Relaxed structures from a DFT study of the etch step PF3(g) → F (on 1 Hf) + PF2 (on 1 O) (PF3 breaking its P-F bond) on bare amorphous HfO2

They can include metastable forms and reference structures, such as a clean host or a free molecule. Learned potentials proposed many of the starting structures, and made any amorphous part.

A slab (F3H6Hf28O59P), relaxed in r2SCAN+rVV10 with the first 49 atoms held:
97
Lattice="11.0452 0 0 -0.3012 10.8186 0 0 0 27.5" pbc="T T F"
H 3.936 6.808 6
O 4.147 7.473 6.655
H 0.503 1.544 7.021
H 2.618 3.776 7.005
O 1.034 0.885 7.479
O 1.971 3.436 7.627
H 6.892 8.544 7.691
O 1.544 9.102 7.869
O 9.528 8.735 8.066
Hf 3.057 7.979 8.209
H 4.377 10.627 8.22
O 2.018 6.307 8.3
O 4.565 9.685 8.312
O 6.901 8.257 8.61
Hf -0.088 9.996 8.559
O 10.165 4.413 8.75
Hf 2.333 1.742 8.914
O 4.261 1.958 8.916
Hf 1.026 4.792 8.981
H 6.879 6.044 8.958
O 9.872 0.572 9.287
O 6.962 5.309 9.578
O 7.571 2.533 9.751
Hf 8.725 8.243 9.782
O 1.72 0.124 9.932
Hf 5.617 9.168 10.042
O 1.548 3.061 10.13
Hf 8.717 4.309 10.109
O 3.958 7.954 10.117
Hf 5.618 2.347 10.356
O 9.403 6.454 10.389
O 10.53 9.066 10.431
O 5.564 0.263 10.567
Hf 8.797 1.012 10.78
O 7.66 9.826 10.836
O 0.983 5.385 10.872
O 5.046 4.194 10.951
O 6.887 7.56 10.973
O 9.74 2.813 11.215
Hf 6.206 5.764 11.69
O 1.466 8.172 11.661
Hf 0.733 10.249 11.7
Hf -0.152 6.857 11.828
Hf 0.517 3.438 11.92
O 7.726 4.499 11.956
O 4.279 2.079 12.061
O 6.846 1.814 12.203
Hf 3.387 7.977 12.179
O 5.192 9.052 12.168
O 9.952 0.189 12.29
O 4.15 6.131 12.332
O 0.998 1.5 12.383
O 2.825 10.18 12.51
Hf 5.115 0.286 12.63
O 10.299 5.051 12.603
Hf 3.983 3.96 12.728
O 9.419 8.084 12.844
Hf 7.38 8.726 12.75
O 2.009 4.159 13.171
O 6.754 6.897 13.411
Hf 7.419 3.096 13.646
O 5.734 4.431 13.635
O 6.661 10.445 13.581
O 0.475 9.925 13.765
O 0.499 6.815 13.918
Hf 10.756 1.041 14.035
O -0.066 3.13 14.196
O 3.055 8.122 14.274
O 8.754 1.663 14.404
O 4.429 0.318 14.499
O 3.779 2.933 14.539
Hf 10.333 5.126 14.59
O 8.352 4.698 14.704
Hf 10.237 8.573 14.802
O 7.909 8.67 14.943
Hf 2.325 10.167 14.88
Hf 1.916 3.333 15.047
O 1.558 1.272 15.133
O 6.283 2.469 15.2
Hf 7.533 6.526 15.198
Hf 7.638 10.785 15.272
Hf 1.983 6.815 15.356
O 9.668 10.45 15.444
O 3.348 5.253 15.463
O 9.543 6.776 15.622
Hf 5.05 4.159 15.773
O 0.868 4.979 15.847
O 0.962 8.508 15.893
Hf 4.915 1.059 16.313
O 6.197 5.744 16.334
O 6.627 0.131 16.699
O 3.16 10.52 16.659
O 4.458 2.84 17.119
F 3.026 7.41 17.329
P 4.416 8.174 17.83
F 4.885 6.971 18.721
F 3.75 8.988 18.978

A slab (F3H6Hf28O59P), relaxed in r2SCAN+rVV10 with the first 49 atoms held:
97
Lattice="11.0452 0 0 -0.3012 10.8186 0 0 0 27.5" pbc="T T F"
H 3.936 6.808 6
O 4.147 7.473 6.655
H 0.503 1.544 7.021
H 2.618 3.776 7.005
O 1.034 0.885 7.479
O 1.971 3.436 7.627
H 6.892 8.544 7.691
O 1.544 9.102 7.869
O 9.528 8.735 8.066
Hf 3.057 7.979 8.209
H 4.377 10.627 8.22
O 2.018 6.307 8.3
O 4.565 9.685 8.312
O 6.901 8.257 8.61
Hf -0.088 9.996 8.559
O 10.165 4.413 8.75
Hf 2.333 1.742 8.914
O 4.261 1.958 8.916
Hf 1.026 4.792 8.981
H 6.879 6.044 8.958
O 9.872 0.572 9.287
O 6.962 5.309 9.578
O 7.571 2.533 9.751
Hf 8.725 8.243 9.782
O 1.72 0.124 9.932
Hf 5.617 9.168 10.042
O 1.548 3.061 10.13
Hf 8.717 4.309 10.109
O 3.958 7.954 10.117
Hf 5.618 2.347 10.356
O 9.403 6.454 10.389
O 10.53 9.066 10.431
O 5.564 0.263 10.567
Hf 8.797 1.012 10.78
O 7.66 9.826 10.836
O 0.983 5.385 10.872
O 5.046 4.194 10.951
O 6.887 7.56 10.973
O 9.74 2.813 11.215
Hf 6.206 5.764 11.69
O 1.466 8.172 11.661
Hf 0.733 10.249 11.7
Hf -0.152 6.857 11.828
Hf 0.517 3.438 11.92
O 7.726 4.499 11.956
O 4.279 2.079 12.061
O 6.846 1.814 12.203
Hf 3.387 7.977 12.179
O 5.192 9.052 12.168
O 9.955 0.188 12.289
O 4.151 6.131 12.335
O 1 1.5 12.384
O 2.823 10.186 12.519
Hf 5.121 0.289 12.633
O 10.302 5.053 12.604
Hf 3.983 3.961 12.729
O 9.418 8.083 12.841
Hf 7.379 8.721 12.753
O 2.008 4.163 13.173
O 6.751 6.893 13.415
Hf 7.417 3.095 13.65
O 5.733 4.427 13.641
O 6.661 10.444 13.581
O 0.474 9.921 13.762
O 0.499 6.822 13.926
Hf 10.756 1.043 14.035
O -0.065 3.132 14.197
O 3.042 8.125 14.257
O 8.756 1.663 14.403
O 4.428 0.312 14.507
O 3.775 2.934 14.537
Hf 10.34 5.131 14.591
O 8.36 4.694 14.697
Hf 10.23 8.566 14.799
O 7.915 8.667 14.937
Hf 2.317 10.162 14.853
Hf 1.914 3.334 15.047
O 1.558 1.27 15.129
O 6.277 2.451 15.198
Hf 7.531 6.512 15.205
Hf 7.645 10.781 15.27
Hf 2.003 6.819 15.365
O 9.674 10.449 15.442
O 3.351 5.251 15.48
O 9.539 6.773 15.628
Hf 5.049 4.144 15.783
O 0.872 4.984 15.849
O 0.956 8.514 15.898
Hf 4.926 1.034 16.322
O 6.228 5.692 16.345
O 6.641 0.124 16.698
O 3.143 10.491 16.662
O 4.462 2.81 17.124
F 3.088 7.589 17.207
P 2.747 8.723 18.422
F 4.254 9.054 18.695
F 2.648 7.566 19.507
